Relaxed structures: Fm-3m MgS(100) on Pcca BiGaO3(100)

4 cells of MgS(100) on 1 of BiGaO3(100), with [001] along [010]; the film is strained by −0.7% and −4.7% in the plane and +1.9% along its normal. The learned potential PET-MAD placed the film on the substrate, for up to three pairs of terminations. DFT then relaxed up to 6 Å on each side of the interface, with the rest of the substrate held and the rest of the film rigid, and the same atoms of each slab alone.

The interface (14 Bi, 14 Ga, 28 Mg, 42 O and 28 S atoms), relaxed in r2SCAN+rVV10:
126
Lattice="5.1431 0 0 0 9.8779 0 0 0 50.4" pbc="T T F"
O 3.679 4.163 7.087
O 3.116 6.975 7.194
O 1.654 9.649 7.209
Bi 4.786 5.827 7.539
Bi 0.261 1.045 7.972
Ga 2.668 8.46 8.111
Ga 2.75 3.908 8.614
O 4.213 9.347 8.723
O 0.973 4.083 8.79
O 3.402 2.423 9.485
O 3.691 5.306 9.693
O 1.954 7.8 9.717
O 1.083 0.722 9.967
Bi 0.038 8.764 10.705
Ga 2.596 1.407 10.8
Bi 0.042 3.749 10.766
Ga 2.566 6.405 10.772
O 1.085 5.54 11.457
O 3.913 0.478 11.648
O 1.838 2.521 12.097
O 3.322 7.296 12.218
O 3.956 4.435 12.622
O 1.187 9.374 12.622
Bi 0 1.125 13.463
Ga 2.572 3.549 13.463
Bi 0 6.064 13.463
Ga 2.572 8.488 13.463
O 1.187 4.435 14.305
O 3.956 9.374 14.305
O 3.289 2.47 14.817
O 1.854 7.408 14.817
O 1.187 0.504 15.329
O 3.956 5.443 15.329
Ga 2.572 1.39 16.17
Bi 0 3.814 16.17
Ga 2.572 6.329 16.17
Bi 0 8.753 16.17
O 3.956 0.504 17.011
O 1.187 5.443 17.011
O 1.854 2.47 17.523
O 3.289 7.408 17.523
O 3.956 4.435 18.036
O 1.187 9.374 18.036
Bi 0 1.125 18.877
Ga 2.572 3.549 18.877
Bi 0 6.064 18.877
Ga 2.572 8.488 18.877
O 1.187 4.435 19.718
O 3.956 9.374 19.718
O 3.295 2.515 20.238
O 1.859 7.345 20.206
O 1.238 0.418 20.646
O 4.062 5.559 20.879
Ga 2.553 1.344 21.498
Bi 5.092 3.772 21.545
Ga 2.602 6.412 21.632
Bi 5.111 8.764 21.633
O 4.032 0.655 22.345
O 1.481 5.267 22.636
O 1.719 2.388 22.773
O 3.272 7.634 22.862
O 4.153 4.039 23.539
O 1.072 9.505 23.451
Ga 2.372 3.867 23.629
Bi 5.029 1.174 24.299
Ga 2.462 8.554 24.253
Bi 0.189 5.705 25.008
O 3.533 9.773 25.123
O 1.433 3.97 25.177
O 1.539 7.347 25.293
Mg 3.575 0.313 27.138
S 1.026 0.507 27.07
Mg 1.237 3.031 27.052
S 3.753 2.949 27.197
Mg 1.216 7.882 27.257
S 3.757 7.71 27.449
S 0.976 5.414 27.652
Mg 3.514 5.32 27.796
S 3.634 0.426 29.929
Mg 1.059 0.456 30.036
S 1.101 2.9 30.021
Mg 3.683 2.855 29.967
Mg 3.686 7.848 30.025
S 1.108 7.875 30.056
S 3.604 5.34 30.202
Mg 1.022 5.381 30.202
S 1.075 0.431 32.715
Mg 3.647 0.431 32.715
Mg 1.075 2.901 32.715
S 3.647 2.901 32.715
S 1.075 5.37 32.715
Mg 3.647 5.37 32.715
Mg 1.075 7.84 32.715
S 3.647 7.84 32.715
Mg 1.075 0.431 35.355
S 3.647 0.431 35.355
S 1.075 2.901 35.355
Mg 3.647 2.901 35.355
Mg 1.075 5.37 35.355
S 3.647 5.37 35.355
S 1.075 7.84 35.355
Mg 3.647 7.84 35.355
S 1.075 0.431 37.995
Mg 3.647 0.431 37.995
Mg 1.075 2.901 37.995
S 3.647 2.901 37.995
S 1.075 5.37 37.995
Mg 3.647 5.37 37.995
Mg 1.075 7.84 37.995
S 3.647 7.84 37.995
S 3.647 0.43 40.601
S 1.076 2.899 40.601
S 3.647 5.369 40.601
S 1.076 7.838 40.601
Mg 1.076 0.43 40.692
Mg 3.648 2.899 40.692
Mg 1.076 5.369 40.692
Mg 3.648 7.838 40.692
Mg 3.647 0.429 43.139
Mg 1.075 2.898 43.139
Mg 3.647 5.368 43.139
Mg 1.075 7.837 43.139
S 1.076 0.428 43.34
S 3.648 2.898 43.34
S 1.076 5.367 43.34
S 3.648 7.837 43.34

The strained slab of Fm-3m MgS(100) alone (28 Mg and 28 S atoms), relaxed in r2SCAN+rVV10:
56
Lattice="5.1431 0 0 0 9.8779 0 0 0 30.24" pbc="T T F"
S 1.082 0.43 7.121
S 3.653 2.9 7.121
S 1.082 5.369 7.121
S 3.653 7.839 7.121
Mg 3.653 0.43 7.326
Mg 1.081 2.9 7.326
Mg 3.653 5.369 7.326
Mg 1.081 7.839 7.326
Mg 1.082 0.432 9.788
Mg 3.653 2.902 9.788
Mg 1.082 5.371 9.788
Mg 3.653 7.841 9.788
S 3.653 0.432 9.859
S 1.082 2.902 9.859
S 3.653 5.371 9.859
S 1.082 7.841 9.859
S 1.082 0.436 12.48
Mg 3.653 0.436 12.48
Mg 1.082 2.906 12.48
S 3.653 2.906 12.48
S 1.082 5.375 12.48
Mg 3.653 5.375 12.48
Mg 1.082 7.845 12.48
S 3.653 7.845 12.48
Mg 1.082 0.436 15.12
S 3.653 0.436 15.12
S 1.082 2.906 15.12
Mg 3.653 2.906 15.12
Mg 1.082 5.375 15.12
S 3.653 5.375 15.12
S 1.082 7.845 15.12
Mg 3.653 7.845 15.12
S 1.082 0.436 17.76
Mg 3.653 0.436 17.76
Mg 1.082 2.906 17.76
S 3.653 2.906 17.76
S 1.082 5.375 17.76
Mg 3.653 5.375 17.76
Mg 1.082 7.845 17.76
S 3.653 7.845 17.76
S 3.653 0.434 20.365
S 1.082 2.904 20.365
S 3.653 5.373 20.365
S 1.082 7.843 20.365
Mg 1.082 0.435 20.457
Mg 3.654 2.904 20.457
Mg 1.082 5.373 20.457
Mg 3.654 7.843 20.457
Mg 3.653 0.434 22.903
Mg 1.081 2.903 22.903
Mg 3.653 5.373 22.903
Mg 1.081 7.842 22.903
S 1.082 0.433 23.105
S 3.654 2.903 23.105
S 1.082 5.372 23.105
S 3.654 7.841 23.105
